Relaxed surfaces of BiSb3Y4 (R-3m)

Miller indices refer to the conventional cell with roughly a = 4.4 Å, c = 43.2 Å. A slab's termination, or an adsorbate's site, needn't be the most stable one. Unless it was free, the lattice is the bulk crystal's, which may come from another functional.

A (01-18) slab (3 Bi, 9 Sb and 12 Y atoms), relaxed in RPBE:
24
Lattice="4.4514 0 0 0 17.8122 0 0 0 21.6745" pbc="T T F"
Bi 2.226 6.694 7.486
Sb 2.226 2.195 7.622
Sb 2.226 11.178 7.596
Sb 2.226 15.593 7.618
Y 0 4.4 7.783
Y 0 8.983 7.798
Y 0 13.387 7.828
Y 0 17.794 7.847
Y 2.226 2.183 10.85
Bi 0 4.463 10.837
Y 2.226 6.743 10.825
Sb 0 8.942 10.812
Y 2.226 11.159 10.826
Sb 0 13.369 10.837
Y 2.226 15.579 10.848
Sb 0 17.796 10.863
Y 0 8.943 13.828
Y 0 13.351 13.846
Y 0 4.525 13.892
Y 0 17.755 13.877
Sb 2.226 6.73 14.053
Sb 2.226 11.145 14.056
Sb 2.226 15.56 14.078
Bi 2.226 2.231 14.188

A (01-18) slab with H added as an adsorbate (6 Bi, 1 H, 18 Sb and 24 Y atoms), relaxed in RPBE with the first 32 atoms held:
49
Lattice="8.9029 0 0 0 17.8122 0 0 0 21.6745" pbc="T T F"
Bi 2.226 6.694 6.236
Bi 6.677 6.694 6.236
Sb 2.226 11.178 6.346
Sb 6.677 11.178 6.346
Sb 2.226 2.195 6.372
Sb 6.677 2.195 6.372
Sb 2.226 15.593 6.368
Sb 6.677 15.593 6.368
Y 0 4.4 6.533
Y 4.451 4.4 6.533
Y 0 8.983 6.548
Y 4.451 8.983 6.548
Y 0 13.387 6.578
Y 4.451 13.387 6.578
Y 0 17.794 6.597
Y 4.451 17.794 6.597
Y 2.226 2.183 9.6
Y 6.677 2.183 9.6
Bi 0 4.463 9.587
Bi 4.451 4.463 9.587
Y 2.226 6.743 9.575
Y 6.677 6.743 9.575
Sb 0 8.942 9.562
Sb 4.451 8.942 9.562
Y 2.226 11.159 9.576
Y 6.677 11.159 9.576
Sb 0 13.369 9.587
Sb 4.451 13.369 9.587
Y 2.226 15.579 9.598
Y 6.677 15.579 9.598
Sb 0 17.796 9.613
Sb 4.451 17.796 9.613
Y 8.901 0.036 12.63
Y 8.901 4.429 12.648
Y 4.452 4.69 12.633
Y 4.449 8.935 12.577
Y 0 8.972 12.576
Y -0.001 13.322 12.594
Y 4.45 13.359 12.595
Y 4.451 17.595 12.616
Sb 2.179 6.745 12.811
Sb 6.722 6.746 12.808
Sb 2.24 11.145 12.809
Sb 6.661 11.145 12.811
Sb 2.179 15.546 12.838
Sb 6.722 15.545 12.834
Bi 2.421 2.231 12.955
Bi 6.485 2.232 12.952
H 0.014 2.233 13.238

A (01-18) slab with H added as an adsorbate (6 Bi, 1 H, 18 Sb and 24 Y atoms), relaxed in RPBE with the first 32 atoms held:
49
Lattice="8.9029 0 0 0 17.8122 0 0 0 21.6745" pbc="T T F"
Bi 2.226 6.694 6.236
Bi 6.677 6.694 6.236
Sb 2.226 11.178 6.346
Sb 6.677 11.178 6.346
Sb 2.226 2.195 6.372
Sb 6.677 2.195 6.372
Sb 2.226 15.593 6.368
Sb 6.677 15.593 6.368
Y 0 4.4 6.533
Y 4.451 4.4 6.533
Y 0 8.983 6.548
Y 4.451 8.983 6.548
Y 0 13.387 6.578
Y 4.451 13.387 6.578
Y 0 17.794 6.597
Y 4.451 17.794 6.597
Y 2.226 2.183 9.6
Y 6.677 2.183 9.6
Bi 0 4.463 9.587
Bi 4.451 4.463 9.587
Y 2.226 6.743 9.575
Y 6.677 6.743 9.575
Sb 0 8.942 9.562
Sb 4.451 8.942 9.562
Y 2.226 11.159 9.576
Y 6.677 11.159 9.576
Sb 0 13.369 9.587
Sb 4.451 13.369 9.587
Y 2.226 15.579 9.598
Y 6.677 15.579 9.598
Sb 0 17.796 9.613
Sb 4.451 17.796 9.613
Y 4.495 4.393 12.643
Y 8.891 4.549 12.637
Y 8.883 8.928 12.572
Y 4.484 9.053 12.575
Y 4.45 13.349 12.593
Y 0.007 13.373 12.592
Y 0.008 17.726 12.621
Y 4.451 17.759 12.624
Sb 2.374 6.724 12.79
Sb 6.6 6.728 12.813
Sb 2.206 11.152 12.821
Sb 6.706 11.168 12.819
Sb 2.239 15.559 12.836
Sb 6.67 15.559 12.833
Bi 2.202 2.22 12.949
Bi 6.715 2.204 12.951
H 0.458 6.751 13.328

A (01-18) slab with H added as an adsorbate (6 Bi, 1 H, 18 Sb and 24 Y atoms), relaxed in RPBE with the first 32 atoms held:
49
Lattice="8.9029 0 0 0 17.8122 0 0 0 21.6745" pbc="T T F"
Bi 2.226 6.694 6.236
Bi 6.677 6.694 6.236
Sb 2.226 11.178 6.346
Sb 6.677 11.178 6.346
Sb 2.226 2.195 6.372
Sb 6.677 2.195 6.372
Sb 2.226 15.593 6.368
Sb 6.677 15.593 6.368
Y 0 4.4 6.533
Y 4.451 4.4 6.533
Y 0 8.983 6.548
Y 4.451 8.983 6.548
Y 0 13.387 6.578
Y 4.451 13.387 6.578
Y 0 17.794 6.597
Y 4.451 17.794 6.597
Y 2.226 2.183 9.6
Y 6.677 2.183 9.6
Bi 0 4.463 9.587
Bi 4.451 4.463 9.587
Y 2.226 6.743 9.575
Y 6.677 6.743 9.575
Sb 0 8.942 9.562
Sb 4.451 8.942 9.562
Y 2.226 11.159 9.576
Y 6.677 11.159 9.576
Sb 0 13.369 9.587
Sb 4.451 13.369 9.587
Y 2.226 15.579 9.598
Y 6.677 15.579 9.598
Sb 0 17.796 9.613
Sb 4.451 17.796 9.613
Y 4.528 0.03 12.61
Y 8.826 0.03 12.61
Y 0.014 4.546 12.636
Y 4.437 4.546 12.636
Y 0.014 8.922 12.569
Y 4.437 8.922 12.569
Y 4.521 13.273 12.578
Y 8.833 13.273 12.578
Sb 2.226 6.731 12.82
Sb 6.677 6.73 12.803
Sb 6.677 11.098 12.832
Sb 2.226 11.15 12.82
Bi 2.226 2.228 12.946
Sb 2.226 15.566 12.933
Sb 6.677 15.562 12.85
Bi 6.677 2.285 12.973
H 2.226 15.553 14.656

A (01-18) slab with CO added as an adsorbate (6 Bi, 1 C, 1 O, 18 Sb and 24 Y atoms), relaxed in RPBE with the first 32 atoms held:
50
Lattice="8.9029 0 0 0 17.8122 0 0 0 21.6745" pbc="T T F"
Bi 2.226 6.694 6.236
Bi 6.677 6.694 6.236
Sb 2.226 11.178 6.346
Sb 6.677 11.178 6.346
Sb 2.226 2.195 6.372
Sb 6.677 2.195 6.372
Sb 2.226 15.593 6.368
Sb 6.677 15.593 6.368
Y 0 4.4 6.533
Y 4.451 4.4 6.533
Y 0 8.983 6.548
Y 4.451 8.983 6.548
Y 0 13.387 6.578
Y 4.451 13.387 6.578
Y 0 17.794 6.597
Y 4.451 17.794 6.597
Y 2.226 2.183 9.6
Y 6.677 2.183 9.6
Bi 0 4.463 9.587
Bi 4.451 4.463 9.587
Y 2.226 6.743 9.575
Y 6.677 6.743 9.575
Sb 0 8.942 9.562
Sb 4.451 8.942 9.562
Y 2.226 11.159 9.576
Y 6.677 11.159 9.576
Sb 0 13.369 9.587
Sb 4.451 13.369 9.587
Y 2.226 15.579 9.598
Y 6.677 15.579 9.598
Sb 0 17.796 9.613
Sb 4.451 17.796 9.613
Y 4.45 4.524 12.643
Y 8.9 4.524 12.642
Y -0.001 8.936 12.578
Y 4.449 8.936 12.579
Y 0.003 13.346 12.636
Y 4.448 13.348 12.596
Y 4.448 17.762 12.628
Y 8.902 17.76 12.626
Sb 2.223 6.726 12.802
Sb 6.676 6.726 12.802
Sb 2.232 11.133 12.811
Sb 6.668 11.134 12.812
Sb 2.231 15.569 12.834
Sb 6.668 15.569 12.833
Bi 2.222 2.234 12.936
Bi 6.675 2.233 12.936
C 8.71 13.458 15.188
O 8.61 13.516 16.327

A (01-18) slab with CO added as an adsorbate (6 Bi, 1 C, 1 O, 18 Sb and 24 Y atoms), relaxed in RPBE with the first 32 atoms held:
50
Lattice="8.9029 0 0 0 17.8122 0 0 0 21.6745" pbc="T T F"
Bi 2.226 6.694 6.236
Bi 6.677 6.694 6.236
Sb 2.226 11.178 6.346
Sb 6.677 11.178 6.346
Sb 2.226 2.195 6.372
Sb 6.677 2.195 6.372
Sb 2.226 15.593 6.368
Sb 6.677 15.593 6.368
Y 0 4.4 6.533
Y 4.451 4.4 6.533
Y 0 8.983 6.548
Y 4.451 8.983 6.548
Y 0 13.387 6.578
Y 4.451 13.387 6.578
Y 0 17.794 6.597
Y 4.451 17.794 6.597
Y 2.226 2.183 9.6
Y 6.677 2.183 9.6
Bi 0 4.463 9.587
Bi 4.451 4.463 9.587
Y 2.226 6.743 9.575
Y 6.677 6.743 9.575
Sb 0 8.942 9.562
Sb 4.451 8.942 9.562
Y 2.226 11.159 9.576
Y 6.677 11.159 9.576
Sb 0 13.369 9.587
Sb 4.451 13.369 9.587
Y 2.226 15.579 9.598
Y 6.677 15.579 9.598
Sb 0 17.796 9.613
Sb 4.451 17.796 9.613
Y 4.452 4.537 12.642
Y 0 8.949 12.579
Y 4.452 8.95 12.578
Y 0 13.347 12.595
Y 4.451 13.347 12.596
Y 0 17.746 12.622
Y 4.452 17.736 12.628
Y 0 4.536 12.697
Sb 2.233 6.742 12.806
Sb 6.67 6.742 12.806
Sb 2.225 11.146 12.806
Sb 6.678 11.147 12.806
Sb 2.224 15.553 12.828
Sb 6.679 15.553 12.828
Bi 2.239 2.218 12.937
Bi 6.664 2.219 12.937
C 0.006 3.919 15.163
O 0.01 3.64 16.276
